Relaxed structures from a DFT study of the aqueous equilibrium [Hg(H2O)6]²⁺ + C3H4N2 ⇌ [Hg(C3H4N2)(H2O)5]²⁺ + H2O; ligand, in any protonation state: pyrazole

They can include metastable forms and fragments. Learned potentials proposed many of the starting structures.

A dissolved species (3 C, 14 H, 1 Hg, 2 N and 5 O atoms, charge +2, singlet), relaxed in B3LYP-D4 in a continuum of water:
25
pbc="F F F"
Hg 0.591 0.625 -0.018
C -2.571 -2.239 -0.144
C -2.732 -1.814 -1.462
C -1.753 -0.827 -1.65
N -1.053 -0.672 -0.516
N -1.557 -1.532 0.385
H -3.1 -2.985 0.446
H -3.459 -2.172 -2.186
H -1.517 -0.228 -2.527
O 1.595 1.908 -1.846
O 2.504 -0.977 -0.539
O -0.757 2.749 0.292
O 0.23 -0.657 2.359
O 2.133 1.769 1.229
H -1.145 -1.552 1.326
H 2.035 1.298 -2.461
H 0.9 2.335 -2.374
H 3.154 -0.946 0.182
H 2.15 -1.881 -0.511
H -1.656 2.513 0.57
H -0.394 3.258 1.035
H 1.033 -1.111 2.66
H -0.003 -0.051 3.08
H 2.925 1.972 0.702
H 2.447 1.221 1.969

A dissolved species (3 C, 12 H, 1 Hg, 2 N and 4 O atoms, charge +2, singlet), relaxed in B3LYP-D4 in a continuum of water:
22
pbc="F F F"
Hg 0.003 -0.892 0.208
C 0.796 3.141 -0.834
C 1.114 3.288 0.515
C 0.912 2.021 1.081
N 0.5 1.172 0.127
N 0.434 1.861 -1.026
H 0.803 3.849 -1.661
H 1.446 4.191 1.02
H 1.039 1.677 2.105
O 0.499 -1.745 2.475
O -0.418 -0.459 -2.397
O 0.414 -3.046 -0.339
O -2.277 -1.576 0.618
H 0.135 1.371 -1.877
H -0.211 -1.47 3.078
H 1.298 -1.314 2.822
H 0.149 -1.025 -2.946
H -1.327 -0.695 -2.645
H -0.125 -3.325 -1.101
H 0.164 -3.642 0.39
H -2.445 -2.428 0.18
H -2.902 -0.955 0.207

A dissolved species (3 C, 10 H, 1 Hg, 2 N and 3 O atoms, charge +2, singlet), relaxed in B3LYP-D4 in a continuum of water:
19
pbc="F F F"
Hg 0.116 -1.185 0.584
C -1.088 2.746 -0.24
C -0.776 2.983 1.098
C -0.338 1.752 1.6
N -0.386 0.836 0.619
N -0.842 1.45 -0.49
H -1.464 3.401 -1.023
H -0.857 3.924 1.636
H 0.003 1.476 2.596
O -0.661 -1.026 -1.878
O 0.253 -3.293 0.966
O 2.484 -1.483 -0.106
H 2.566 -1.231 -1.04
H -1.421 -1.603 -2.055
H 0.878 -3.724 0.352
H -0.949 0.905 -1.353
H 3.051 -0.853 0.369
H -0.6 -3.754 0.857
H 0.031 -1.32 -2.493

A dissolved species (3 C, 8 H, 1 Hg, 2 N and 2 O atoms, charge +2, singlet), relaxed in B3LYP-D4 in a continuum of water:
16
pbc="F F F"
Hg 0.865 -0.575 -1.214
C -1.231 0.357 2.255
C -0.58 -0.759 2.784
C 0.208 -1.258 1.743
N 0.034 -0.482 0.656
N -0.839 0.492 0.981
H -1.94 1.056 2.695
H -0.667 -1.156 3.791
H 0.88 -2.113 1.708
O 1.764 -0.862 -3.077
O -0.573 1.533 -1.646
H -1.096 1.189 0.271
H 2.718 -1.067 -3.019
H 1.68 -0.081 -3.659
H -1.192 1.42 -2.386
H -0.032 2.305 -1.882

A dissolved species with 12 outer waters (3 C, 38 H, 1 Hg, 2 N and 17 O atoms, charge +2, singlet), relaxed in B3LYP-D4 in a continuum of water:
61
pbc="F F F"
Hg -0.374 -0.01 -0.682
C -3.896 -2.279 -1.284
C -3.812 -1.843 -2.606
C -2.657 -1.049 -2.658
N -2.09 -1.014 -1.444
N -2.848 -1.76 -0.622
H -4.619 -2.914 -0.777
H -4.495 -2.071 -3.42
H -2.209 -0.509 -3.489
O 0.378 1.326 -2.8
O 1.187 -1.92 -1.655
O -1.723 2.205 -0.42
O -1.242 -1.336 1.557
O 1.245 0.854 0.44
H -2.539 -1.851 0.359
H 0.6 0.597 -3.43
H -0.483 1.716 -3.087
H 2.081 -1.95 -1.234
H 0.778 -2.774 -1.445
H -2.434 1.992 0.234
H -1.164 2.92 -0.036
H -0.46 -1.848 1.869
H -1.394 -0.628 2.223
H 1.729 1.533 -0.112
H 1.891 0.214 0.892
O 2.166 -4.322 0.556
H 2.802 -3.659 0.203
H 2.714 -5.03 0.929
O 0.954 -0.939 -4.198
H 1.114 -1.405 -3.342
H 1.796 -0.982 -4.676
O 0.455 2.3 2.635
H 0.295 3.164 2.207
H 0.69 1.735 1.862
O 2.784 -0.665 1.848
H 2.169 -1.364 2.183
H 2.914 -0.02 2.587
O -3.637 1.414 1.359
H -3.036 1.167 2.102
H -3.979 0.572 1.021
O 2.901 1.373 3.682
H 2.053 1.815 3.45
H 2.826 1.156 4.623
O 1.958 2.785 -1.188
H 2.835 3.029 -1.52
H 1.477 2.344 -1.935
O -2.087 2.494 -3.094
H -2.102 2.424 -2.107
H -2.766 1.873 -3.4
O 0.109 4.098 0.453
H -0.051 5.025 0.22
H 0.829 3.794 -0.144
O 1.017 -2.68 2.39
H 0.978 -3.099 3.263
H 1.394 -3.364 1.776
O -1.735 0.804 3.232
H -0.967 1.422 3.113
H -1.885 0.731 4.186
O 3.574 -2.1 -0.343
H 3.54 -1.499 0.435
H 4.451 -1.994 -0.742

A dissolved species with 12 outer waters (3 C, 36 H, 1 Hg, 2 N and 16 O atoms, charge +2, singlet), relaxed in B3LYP-D4 in a continuum of water:
58
pbc="F F F"
Hg 0.812 0.923 0.249
C 1.066 5.142 -0.098
C 0.367 5.144 1.108
C 0.185 3.791 1.43
N 0.74 3.031 0.475
N 1.269 3.859 -0.442
H 1.427 5.953 -0.726
H 0.036 6.009 1.677
H -0.309 3.329 2.282
O 1.666 0.438 2.536
O 1.799 1.778 -2.187
O 1.062 -1.128 -0.36
O -1.657 0.44 0.604
H 1.724 3.445 -1.266
H 0.896 -0.066 2.886
H 2.416 -0.198 2.431
H 2.295 1.007 -2.547
H 0.922 1.738 -2.63
H 0.668 -1.216 -1.292
H 0.582 -1.76 0.261
H -1.907 -0.4 0.148
H -2.015 1.171 0.04
O 0.225 -1.164 -2.806
H 1.094 -1.207 -3.252
H -0.308 -1.971 -3.018
O -2.279 -2.056 -0.477
H -1.654 -2.47 0.158
H -3.183 -2.294 -0.161
O 2.966 -0.555 -3.169
H 3.644 -0.517 -3.861
H 3.402 -0.967 -2.39
O -2.319 -0.918 5.297
H -2.354 -0.099 5.815
H -3.248 -1.133 5.118
O -1.616 -3.119 -2.921
H -1.346 -4.042 -2.796
H -1.917 -2.813 -2.027
O 3.906 -1.088 2.101
H 3.951 -1.94 2.561
H 3.943 -1.314 1.144
O -0.248 -2.685 1.298
H -0.446 -2.085 2.066
H 0.168 -3.483 1.656
O -0.794 -0.708 3.022
H -1.368 -0.753 3.823
H -1.265 -0.164 2.357
O -2.341 2.42 -1.141
H -1.795 2.075 -1.889
H -1.892 3.231 -0.857
O -0.774 1.346 -3.142
H -0.545 0.385 -3.09
H -1.028 1.509 -4.063
O 3.726 -1.637 -0.669
H 2.751 -1.562 -0.534
H 3.896 -2.585 -0.783
O -4.852 -2.66 0.317
H -4.914 -3.452 0.873
H -5.234 -1.953 0.861
